Relaxed point defects in NdAsO4 (P21/c)

Each is one defect in a periodic cell, named by the atoms that it adds and removes. Nearby atoms may have rearranged, and its site needn't be the most stable one. Unless it was free, the lattice is the bulk crystal's, which may come from another functional.

Sb in place of one As atom (As11Nd12O48Sb, charge -1, atomic moments summing to 0.7 μB), relaxed in HSE06:
72
Lattice="-6.6911 7.1266 0.0119 -1.789 -7.1266 -6.6937 -4.9021 -7.1266 6.7056" pbc="T T T"
O -8.328 -1.151 -5.951
As -7.4 -2.438 -5.361
O -4.183 -7.152 -4.958
Nd -1.93 -6.115 -4.844
As -5.382 -5.999 -4.646
O -6.341 -2.068 -4.107
O -4.575 -4.66 -4.021
O -6.513 -6.453 -3.474
O -6.518 0.709 -3.497
O -8.7 -0.768 -3.174
O -4.048 -9.587 -2.578
O -2.183 -5.072 -2.615
O -4.006 -2.482 -2.633
O -8.847 -5.063 -2.546
As -9.835 -1.157 -1.981
As -3.13 -1.166 -2.033
Nd -6.588 -1.069 -1.891
Nd -6.569 -8.227 -1.795
O -4.317 0.007 -1.751
O -6.668 -10.693 -1.665
O -4.308 -7.1 -1.686
O -6.66 3.621 -1.698
O -6.622 -3.518 -1.614
Nd -4.366 -4.639 -1.452
Nd -4.394 2.475 -1.507
Nd -11.039 -4.599 -1.394
As -7.772 -4.717 -1.293
As -7.809 2.428 -1.349
O -8.763 -8.561 -0.704
O -6.823 -6.004 -0.73
O -8.749 -1.5 -0.738
O -2.098 -1.482 -0.745
O -6.897 1.136 -0.741
O -2.257 -4.272 -0.184
O -8.894 -4.353 -0.086
O -4.497 4.296 0.123
O -11.063 -2.902 0.228
O -4.437 -2.85 0.161
O -11.319 -5.714 0.75
O -6.476 -1.131 0.74
O -6.546 -8.279 0.766
O -4.569 -5.673 0.783
O -4.64 1.465 0.769
O -7.101 -10.989 1.336
As -5.579 -2.437 1.349
Nd -9.047 -9.663 1.411
Nd -9.005 -2.464 1.474
Nd -2.343 -2.498 1.456
Sb -5.614 -9.711 1.65
O -6.729 -3.632 1.649
O -8.979 0.043 1.72
O -6.773 3.504 1.65
O -9.057 -7.137 1.784
Nd -6.74 -6.142 1.862
Nd -6.792 1.061 1.925
As -10.265 -5.987 2.041
As -3.51 -5.968 2.065
O -9.492 -4.615 2.648
O -4.505 -2.073 2.596
O -9.312 2.492 2.63
O -10.872 -1.668 2.65
O -4.656 -6.251 3.284
O -6.848 -7.923 3.505
O -6.861 -0.741 3.531
O -7.087 -5.175 4.079
O -8.771 -2.557 4.11
As -8.014 -1.174 4.691
Nd -11.454 -1.013 4.841
O -9.209 -0.009 4.968
As -6.061 -4.733 5.351
O -5.206 -6.042 6.006
O -7.296 -4.267 6.419

Sb in place of one As atom (As11Nd12O48Sb, charge -2), loosely relaxed in HSE06:
72
Lattice="-6.6911 7.1266 0.0119 -1.789 -7.1266 -6.6937 -4.9021 -7.1266 6.7056" pbc="T T T"
O -8.204 -1.074 -6.001
As -7.377 -2.405 -5.376
O -4.215 -7.235 -4.925
Nd -1.974 -6.099 -4.861
As -5.387 -6.055 -4.602
O -6.32 -2.095 -4.101
O -4.525 -4.734 -3.998
O -6.529 0.695 -3.549
O -6.51 -6.492 -3.418
O -8.695 -0.772 -3.208
O -4.006 -9.644 -2.657
O -2.175 -5.083 -2.612
O -3.988 -2.499 -2.594
O -8.801 -5.053 -2.532
As -9.824 -1.204 -2.029
As -3.128 -1.186 -1.966
Nd -6.563 -1.07 -1.923
Nd -6.605 -8.243 -1.73
O -4.303 -7.17 -1.683
O -4.32 -0.013 -1.705
O -6.669 3.678 -1.701
O -6.701 -10.677 -1.615
O -6.582 -3.537 -1.578
Nd -11.08 -4.603 -1.485
Nd -4.439 2.476 -1.485
Nd -4.35 -4.718 -1.38
As -7.787 2.452 -1.372
As -7.762 -4.708 -1.254
O -8.71 -1.565 -0.816
O -6.809 1.187 -0.804
O -8.816 -8.582 -0.727
O -6.83 -6.007 -0.674
O -2.1 -1.525 -0.683
O -2.24 -4.311 -0.192
O -8.92 -4.323 -0.092
O -4.477 4.27 0.132
O -4.436 -2.952 0.222
O -11.109 -2.79 0.152
O -11.341 -5.638 0.721
O -6.403 -1.129 0.695
O -6.684 -8.36 0.831
O -4.635 1.459 0.818
O -4.55 -5.794 0.87
O -7.088 -10.997 1.336
Nd -8.991 -9.678 1.4
As -5.601 -2.458 1.362
Nd -9.042 -2.386 1.403
Nd -2.401 -2.654 1.514
O -8.789 0.031 1.502
O -6.797 -3.614 1.634
O -6.781 3.565 1.632
Sb -5.599 -9.741 1.696
O -9.062 -7.071 1.76
Nd -6.673 -6.159 1.914
Nd -6.839 1.107 1.945
As -10.282 -5.933 2.007
As -3.523 -6.306 2.156
O -10.769 -0.929 2.449
O -4.548 -2.141 2.643
O -9.215 2.227 2.627
O -9.57 -4.545 2.654
O -4.66 -5.97 3.493
O -6.891 -0.769 3.518
O -6.858 -7.864 3.588
O -7.163 -5.104 4.067
O -8.951 -2.472 4.089
As -8.06 -1.164 4.67
Nd -11.461 -0.905 4.822
O -9.198 0.051 4.967
As -6.099 -4.727 5.332
O -5.335 -6.064 6.042
O -7.327 -4.245 6.402
